Relaxed structures from a DFT study of Ru vacancy in Ru2Al3 (I4/mmm)

They can include metastable forms and reference structures, such as a clean host or a free molecule. Learned potentials proposed many of the starting structures, and made any amorphous part.

A periodic cell (Al75Ru49), relaxed in r2SCAN:
124
Lattice="-7.6927 -7.6927 -7.143 -7.6927 7.6927 -7.143 7.6927 -7.6927 -7.143" pbc="T T T"
Ru -6.143 -9.232 -19.945
Ru -6.135 -6.175 -19.912
Al -3.078 -12.27 -17.053
Al -6.116 -9.232 -17.053
Al -6.122 -6.189 -17.071
Al -3.078 -6.195 -17.053
Al -9.219 -3.092 -17.066
Al -6.147 -3.08 -17.06
Al -3.078 -3.079 -17.053
Al -3.078 -9.232 -16.905
Ru -7.682 -7.699 -15.809
Ru -10.771 -4.613 -15.794
Ru -7.677 -4.633 -15.819
Ru -4.611 -4.628 -15.809
Ru -4.617 -7.693 -15.741
Al 0.008 -12.318 -14.275
Al 0.011 -9.232 -14.267
Al -9.211 -6.158 -14.296
Al -6.165 -6.146 -14.275
Al -3.078 -6.143 -14.267
Al 0.009 -6.146 -14.275
Al -9.195 -3.115 -14.326
Al -6.152 -3.099 -14.296
Al -3.078 -3.09 -14.29
Al -3.078 -9.232 -14.223
Ru 1.543 -10.775 -12.766
Ru 1.543 -7.689 -12.766
Ru -10.771 -4.604 -12.802
Ru -7.714 -4.596 -12.769
Ru -4.621 -4.611 -12.766
Ru -1.535 -4.611 -12.766
Ru 1.558 -4.596 -12.769
Ru -7.706 -1.539 -12.802
Ru -4.617 -1.539 -12.78
Ru -1.539 -1.539 -12.78
Ru -10.771 1.525 -12.802
Ru -7.714 1.518 -12.769
Ru -4.621 1.532 -12.766
Ru -1.535 1.532 -12.766
Ru -1.535 -10.775 -12.741
Ru -4.621 -7.689 -12.741
Ru -1.535 -7.689 -12.741
Al -12.243 -3.012 -11.579
Al -9.299 -3.011 -11.579
Al -12.243 -0.067 -11.579
Al -9.299 -0.067 -11.579
Al 0.018 -12.328 -11.507
Al -3.078 -9.232 -11.495
Al 0.008 -9.232 -11.504
Al -6.174 -6.136 -11.507
Al -3.078 -6.146 -11.504
Al 0.018 -6.136 -11.507
Al -6.165 -3.066 -11.515
Al -3.078 -3.072 -11.519
Al 0.008 -3.066 -11.515
Al -6.165 -0.013 -11.515
Al -3.078 -0.006 -11.519
Al 0.008 -0.013 -11.515
Al -4.631 -7.68 -9.923
Al -1.526 -7.68 -9.923
Al 1.546 -7.691 -9.917
Al 4.615 -7.692 -9.91
Al -7.727 -4.583 -9.928
Al -4.619 -4.608 -9.917
Al -1.537 -4.608 -9.917
Al 1.571 -4.583 -9.928
Al -7.733 -1.539 -9.91
Al -4.618 -1.539 -9.91
Al -1.539 -1.539 -9.91
Al -7.727 1.504 -9.928
Al -4.619 1.529 -9.917
Al -1.538 1.529 -9.917
Al -7.702 4.613 -9.917
Al -4.631 4.601 -9.923
Ru -6.152 -9.232 -8.651
Ru -0.005 -9.232 -8.651
Ru 3.077 -9.232 -8.652
Ru -3.078 -6.159 -8.651
Ru -9.238 -6.143 -8.666
Ru -6.172 -6.138 -8.676
Ru 0.016 -6.138 -8.676
Ru 3.082 -6.143 -8.666
Ru -6.167 -3.072 -8.666
Ru -3.078 -3.077 -8.652
Ru 0.011 -3.072 -8.666
Ru -6.167 -0.006 -8.666
Ru -3.078 -0.002 -8.652
Ru -9.238 3.064 -8.666
Ru -6.172 3.06 -8.676
Ru -3.078 -9.232 -8.643
Ru -9.232 -3.078 -8.598
Ru 3.076 -3.078 -8.598
Ru -9.232 0 -8.598
Al -7.697 -7.672 -7.153
Al -4.654 -7.656 -7.183
Al -1.502 -7.656 -7.183
Al 1.541 -7.672 -7.153
Al -4.638 -4.613 -7.153
Al -1.518 -4.613 -7.153
Al -4.638 1.535 -7.153
Al -7.697 4.593 -7.153
Al -4.655 4.577 -7.183
Al 4.615 -7.681 -7.147
Al 1.528 -4.626 -7.132
Al 4.615 -4.628 -7.124
Al -4.629 -1.539 -7.147
Al -1.528 -1.539 -7.147
Al 1.525 -1.539 -7.124
Ru -3.078 -3.079 -5.637
Ru -0.007 -3.082 -5.623
Ru 3.072 -3.082 -5.598
Ru -3.078 0 -5.637
Ru -0.007 0.004 -5.623
Al -4.604 -4.626 -4.372
Al -1.552 -4.626 -4.372
Al 1.519 -4.635 -4.364
Al 4.614 -4.626 -4.361
Al -4.611 -1.539 -4.376
Al -1.545 -1.539 -4.376
Al 1.528 -1.539 -4.361
Al -4.604 1.547 -4.372
Al -1.552 1.547 -4.372
Al -0.01 0.002 -2.774
Ru -1.541 -1.539 -1.509

A periodic cell (Al75Ru49), relaxed in r2SCAN:
124
Lattice="-7.6927 -7.6927 -7.143 -7.6927 7.6927 -7.143 7.6927 -7.6927 -7.143" pbc="T T T"
Ru -6.138 -6.172 -19.932
Al -7.668 -7.701 -18.688
Al -6.05 -9.129 -17.097
Al -6.052 -6.258 -17.12
Al -3.181 -6.26 -17.097
Al -6.141 -3.083 -17.069
Al -3.086 -3.092 -17.062
Al -3.08 -12.304 -17.046
Al -3.156 -9.154 -16.979
Al -12.292 -3.07 -17.047
Al -9.232 -3.078 -17.047
Ru -4.624 -10.756 -15.803
Ru -7.66 -7.692 -15.814
Ru -7.666 -4.644 -15.845
Ru -4.618 -4.65 -15.814
Ru -4.618 -7.692 -15.581
Ru -10.777 -1.533 -15.643
Al -3.049 -9.261 -14.251
Al -0.003 -9.232 -14.281
Al -9.207 -6.156 -14.302
Al -0.009 -6.152 -14.286
Al -6.191 -6.119 -14.267
Al -3.047 -6.115 -14.262
Al -9.159 -3.151 -14.329
Al -6.154 -3.103 -14.302
Al -3.076 -3.101 -14.299
Ru -1.531 -10.779 -12.761
Ru 1.541 -10.769 -12.768
Ru -1.539 -7.694 -12.762
Ru 1.54 -7.692 -12.771
Ru -10.774 -4.568 -12.778
Ru -7.714 -4.596 -12.763
Ru -4.62 -4.608 -12.763
Ru -1.523 -4.6 -12.762
Ru 1.541 -4.622 -12.774
Ru -13.73 -1.512 -12.784
Ru -7.742 -1.536 -12.778
Ru -4.62 -1.539 -12.789
Ru -1.525 -1.538 -12.786
Al -10.987 -1.322 -12.79
Ru -10.798 1.421 -12.784
Ru -7.688 1.535 -12.774
Ru -4.618 1.536 -12.771
Ru -1.541 1.535 -12.769
Ru -4.617 -7.693 -12.71
Al 0.029 -12.339 -11.501
Al -3.069 -9.241 -11.534
Al 0.003 -9.235 -11.51
Al -0.004 -6.161 -11.509
Al -6.166 -6.144 -11.495
Al -3.067 -6.141 -11.496
Al -9.253 -3.058 -11.482
Al -6.162 -3.061 -11.52
Al -3.072 -3.066 -11.524
Al 3.029 -3.139 -11.464
Al 0.048 -3.033 -11.512
Al -9.171 0.047 -11.464
Al -6.157 -0.01 -11.518
Al -3.075 -0.007 -11.524
Al -4.61 -7.701 -9.937
Al -1.547 -7.711 -9.904
Al 1.544 -7.7 -9.918
Al 4.615 -7.698 -9.91
Al -7.717 -4.593 -9.926
Al -4.612 -4.595 -9.931
Al -1.522 -4.59 -9.927
Al 1.526 -4.628 -9.905
Al -7.699 -1.537 -9.903
Al -4.612 -1.54 -9.91
Al -1.526 -1.531 -9.919
Al -7.681 1.549 -9.905
Al -4.61 1.531 -9.918
Al -1.534 1.524 -9.926
Al -7.72 4.598 -9.926
Ru 3.077 -9.24 -8.655
Ru 3.078 -6.153 -8.659
Ru -9.237 -6.146 -8.663
Ru -6.182 -6.128 -8.713
Ru -3.076 -6.148 -8.673
Ru 0.007 -6.145 -8.675
Ru -9.25 -3.06 -8.666
Ru -6.164 -3.073 -8.663
Ru -3.07 -3.075 -8.654
Ru 0.022 -3.057 -8.683
Ru -9.246 0.007 -8.66
Ru -6.157 -0.002 -8.659
Ru -3.07 -0.002 -8.655
Ru -9.253 3.053 -8.683
Ru -6.165 3.069 -8.675
Ru 0 -9.236 -8.645
Ru -3.074 3.075 -8.644
Al -7.7 -7.679 -7.162
Al 1.542 -7.683 -7.152
Al -4.749 -7.561 -7.244
Al -1.452 -7.603 -7.189
Al -4.631 -4.61 -7.162
Al -1.516 -1.541 -7.156
Al -4.628 1.534 -7.152
Al -4.707 4.527 -7.189
Al 4.618 -7.684 -7.149
Al -7.678 -4.632 -7.13
Al -1.545 -4.636 -7.141
Al 1.534 -4.608 -7.143
Al 4.615 -4.614 -7.138
Al 1.498 -1.571 -7.119
Al -4.626 -1.543 -7.149
Al -7.675 4.62 -7.141
Ru -3.079 -3.092 -5.643
Ru -0.017 -3.095 -5.619
Ru 3.077 -3.078 -5.619
Ru -3.079 0.002 -5.646
Ru -0.009 0.003 -5.621
Al -1.584 -4.665 -4.369
Al -4.61 -4.641 -4.402
Al 1.543 -4.614 -4.366
Al 4.618 -4.62 -4.367
Al 1.524 -1.55 -4.353
Al -4.61 -1.542 -4.382
Al -1.552 -1.546 -4.381
Al -4.607 1.539 -4.375
Al -1.556 1.545 -4.377
Al -0.022 -0.005 -2.788
Ru -1.543 -1.547 -1.511
Ru 1.531 -1.541 -1.53

A periodic cell (Al75Ru49), relaxed in r2SCAN:
124
Lattice="-7.6927 -7.6927 -7.143 -7.6927 7.6927 -7.143 7.6927 -7.6927 -7.143" pbc="T T T"
Ru -6.118 -9.187 -19.954
Ru -6.165 -6.223 -19.963
Al -6.032 -9.092 -17.084
Al -6.029 -6.234 -17.08
Al -12.308 -3.073 -17.058
Al -9.222 -3.093 -17.07
Al -6.077 -3.145 -17.11
Al -3.108 -3.142 -17.077
Al -3.101 -12.283 -17.047
Al -3.116 -9.148 -16.95
Al -3.128 -6.203 -16.895
Ru -7.643 -4.658 -15.862
Ru -7.676 -7.69 -15.815
Ru -1.541 -7.685 -15.67
Ru -4.622 -4.63 -15.711
Ru -4.606 -7.691 -15.59
Ru -10.756 -1.549 -15.628
Al -9.088 -3.208 -14.373
Al -3.079 -12.295 -14.288
Al 0.021 -9.251 -14.26
Al -6.178 -6.154 -14.251
Al -9.211 -6.147 -14.301
Al 0.006 -6.144 -14.263
Al -6.168 -3.074 -14.29
Al -3.076 -3.086 -14.283
Al -3.064 -9.269 -14.23
Al -3.062 -6.123 -14.194
Al -10.755 -1.642 -12.956
Ru -1.522 -10.786 -12.758
Ru 1.579 -10.821 -12.757
Ru 1.55 -7.696 -12.769
Ru -7.691 -4.611 -12.769
Ru 1.538 -4.609 -12.769
Ru -10.78 -4.484 -12.766
Ru -7.846 -1.507 -12.765
Ru -4.645 -1.536 -12.787
Ru -1.543 -1.543 -12.791
Ru -7.727 1.535 -12.799
Ru -4.625 1.534 -12.786
Ru -1.547 1.536 -12.787
Ru -4.608 -7.698 -12.702
Ru -1.53 -7.703 -12.711
Ru -4.63 -4.602 -12.724
Ru -1.527 -4.601 -12.738
Al -9.411 0.159 -11.593
Al 0.028 -12.354 -11.511
Al -3.073 -9.257 -11.522
Al 0.037 -9.263 -11.499
Al -6.153 -6.17 -11.488
Al 0.007 -6.159 -11.495
Al -3.073 -6.141 -11.473
Al -3.086 -3.062 -11.51
Al 3.008 -3.058 -11.46
Al -6.196 -3.034 -11.507
Al 0.041 -3.024 -11.509
Ru -11.994 0.05 -11.477
Al -6.183 0.002 -11.538
Al -3.084 -0.003 -11.538
Al -0.015 -0.006 -11.523
Al -9.163 -3.145 -11.429
Al -4.606 -7.721 -9.905
Al -1.536 -7.727 -9.933
Al 1.565 -7.698 -9.935
Al 4.609 -7.688 -9.922
Al -7.675 -4.639 -9.9
Al -4.644 -4.588 -9.94
Al -1.506 -4.571 -9.943
Al 1.542 -4.619 -9.92
Al -7.769 -1.459 -9.927
Al -4.625 -1.521 -9.924
Al -1.544 -1.529 -9.92
Al -7.752 1.513 -9.923
Al -4.617 1.521 -9.928
Al -1.546 1.528 -9.926
Al -7.721 4.599 -9.937
Ru 0.028 -9.256 -8.687
Ru 3.084 -9.251 -8.675
Ru -6.157 -6.151 -8.662
Ru -3.06 -6.131 -8.662
Ru 0.012 -6.141 -8.695
Ru 3.08 -6.148 -8.661
Ru -9.24 -3.057 -8.682
Ru -3.08 -3.081 -8.667
Ru -6.183 -3.047 -8.688
Ru 0.037 -3.036 -8.702
Ru -6.178 0.004 -8.671
Ru -3.079 0.001 -8.655
Ru -6.183 3.05 -8.702
Ru -3.077 3.077 -8.656
Ru 3.061 -3.06 -8.643
Ru -9.245 3.063 -8.643
Al -1.411 -7.63 -7.26
Al 1.537 -7.701 -7.166
Al 4.609 -7.699 -7.161
Al 7.657 -7.704 -7.173
Al -4.656 -7.618 -7.187
Al -4.669 -4.569 -7.208
Al -1.482 -4.558 -7.188
Al -4.639 -1.535 -7.16
Al -1.515 -1.542 -7.158
Al -4.633 1.542 -7.157
Al -4.756 4.505 -7.217
Al -7.701 4.604 -7.151
Al -7.695 -4.606 -7.146
Al 1.527 -4.605 -7.149
Al 1.514 -1.545 -7.113
Ru -3.081 -3.102 -5.662
Ru -3.074 0.028 -5.657
Ru -0.008 -3.085 -5.626
Ru 3.071 -3.087 -5.613
Ru -0.014 0.003 -5.615
Al -4.463 -4.849 -4.524
Al -1.577 -4.646 -4.427
Al 1.526 -4.633 -4.364
Al 4.61 -4.625 -4.373
Al -4.59 -1.541 -4.391
Al -1.565 -1.548 -4.377
Al -4.598 1.555 -4.391
Al -1.56 1.56 -4.377
Al 1.527 -1.544 -4.349
Al -0.019 -0.006 -2.786
Ru -1.556 -1.555 -1.541
Ru 1.523 -1.55 -1.514
Ru -1.548 1.547 -1.526

A periodic cell (Al75Ru49), relaxed in r2SCAN:
124
Lattice="-7.6927 -7.6927 -7.143 -7.6927 7.6927 -7.143 7.6927 -7.6927 -7.143" pbc="T T T"
Ru -6.181 -9.194 -19.969
Ru -6.182 -6.193 -19.969
Al -3.101 -12.274 -17.066
Al -6.074 -9.125 -17.057
Al -6.075 -6.261 -17.056
Al -9.235 -3.1 -17.071
Al -6.117 -3.111 -17.087
Al -3.102 -3.112 -17.066
Al -3.044 -9.071 -17.004
Al -3.043 -6.316 -17.003
Ru -7.657 -4.659 -15.856
Ru -4.609 -10.733 -15.803
Ru -4.608 -4.654 -15.803
Ru -4.603 -7.693 -15.614
Ru -1.535 -7.694 -15.552
Ru -10.744 -1.554 -15.645
Al -9.109 -3.201 -14.357
Al -3.084 -12.285 -14.299
Al -6.163 -6.153 -14.262
Al -9.219 -6.15 -14.295
Al -6.171 -3.082 -14.29
Al -3.084 -3.101 -14.299
Al -3.089 -9.284 -14.232
Al -3.089 -6.103 -14.232
Ru -1.533 -10.783 -12.758
Ru 1.555 -10.806 -12.76
Ru 1.551 -7.693 -12.768
Ru -7.685 -4.632 -12.774
Ru -4.628 -4.603 -12.752
Ru -1.533 -4.604 -12.758
Ru 1.555 -4.581 -12.76
Ru -10.775 -4.513 -12.767
Ru -7.81 -1.541 -12.799
Ru -4.64 -1.538 -12.791
Ru -1.555 -1.543 -12.795
Al -10.547 -1.441 -12.812
Al -10.546 1.44 -12.813
Ru -7.81 1.539 -12.8
Ru -4.64 1.537 -12.791
Ru -1.555 1.542 -12.795
Ru -4.602 -7.693 -12.716
Ru -1.534 -7.693 -12.694
Al -6.211 0 -11.574
Al 0.011 -12.347 -11.506
Al -3.08 -9.253 -11.511
Al -6.142 -9.217 -11.491
Al 0.016 -9.245 -11.491
Al -6.142 -6.17 -11.491
Al -3.079 -6.134 -11.511
Al 0.016 -6.142 -11.491
Al -3.091 -3.066 -11.517
Al -12.316 -2.979 -11.491
Al -6.194 -3.041 -11.503
Al 0.012 -3.04 -11.506
Ru -12.139 0 -11.492
Al -3.094 -0.001 -11.545
Al -0.026 -0.001 -11.53
Al -12.316 2.977 -11.491
Al -9.144 -3.161 -11.444
Al -7.815 -1.417 -9.971
Al -7.815 1.416 -9.97
Al -4.58 -7.693 -9.884
Al -1.556 -7.693 -9.937
Al 1.574 -7.693 -9.949
Al 4.605 -7.693 -9.925
Al -7.673 -4.644 -9.903
Al -4.619 -4.612 -9.913
Al -1.542 -4.594 -9.928
Al 1.575 -4.583 -9.944
Al -4.634 -1.513 -9.933
Al -1.556 -1.525 -9.922
Al -4.634 1.512 -9.933
Al -1.556 1.524 -9.922
Al -7.673 4.643 -9.903
Al -4.62 4.611 -9.913
Ru 0.031 -9.259 -8.716
Ru 3.081 -9.246 -8.671
Ru 0.031 -6.128 -8.716
Ru 3.081 -6.14 -8.671
Ru -3.083 -3.071 -8.655
Ru -9.238 -3.041 -8.699
Ru -6.184 -3.043 -8.706
Ru 0.036 -3.034 -8.713
Ru -6.198 -0.001 -8.67
Ru -3.091 -0.001 -8.655
Ru -0.003 -0.001 -8.654
Ru -9.238 3.04 -8.699
Ru -6.184 3.042 -8.706
Ru -3.084 3.07 -8.655
Ru -6.159 -6.15 -8.65
Ru -3.051 -6.139 -8.501
Al -1.313 -7.694 -7.302
Al -4.701 -7.693 -7.187
Al 1.542 -7.693 -7.172
Al 4.601 -7.693 -7.162
Al 7.645 -7.693 -7.175
Al -7.71 -4.59 -7.16
Al -4.703 -4.543 -7.192
Al -1.416 -4.492 -7.214
Al -4.642 -1.544 -7.16
Al -1.526 -1.544 -7.152
Al -4.642 1.543 -7.16
Al -4.703 4.543 -7.192
Al -7.71 4.589 -7.159
Al 1.522 -4.612 -7.147
Al -7.658 -1.582 -7.118
Al 1.529 -1.541 -7.12
Al -7.658 1.58 -7.118
Ru -3.075 0 -5.662
Ru -3.082 -3.18 -5.624
Ru 0.008 -3.062 -5.63
Ru 3.065 -3.091 -5.609
Ru -0.008 -0.001 -5.613
Al 1.498 -4.653 -4.36
Al 4.601 -4.628 -4.374
Al -4.593 -1.552 -4.397
Al -1.56 -1.55 -4.378
Al -1.561 1.549 -4.378
Al -4.593 1.551 -4.397
Al -1.451 -4.532 -4.301
Al -0.014 -0.001 -2.786
Ru -1.554 -1.549 -1.532
Ru 1.533 -1.544 -1.507
Ru -1.554 1.548 -1.531
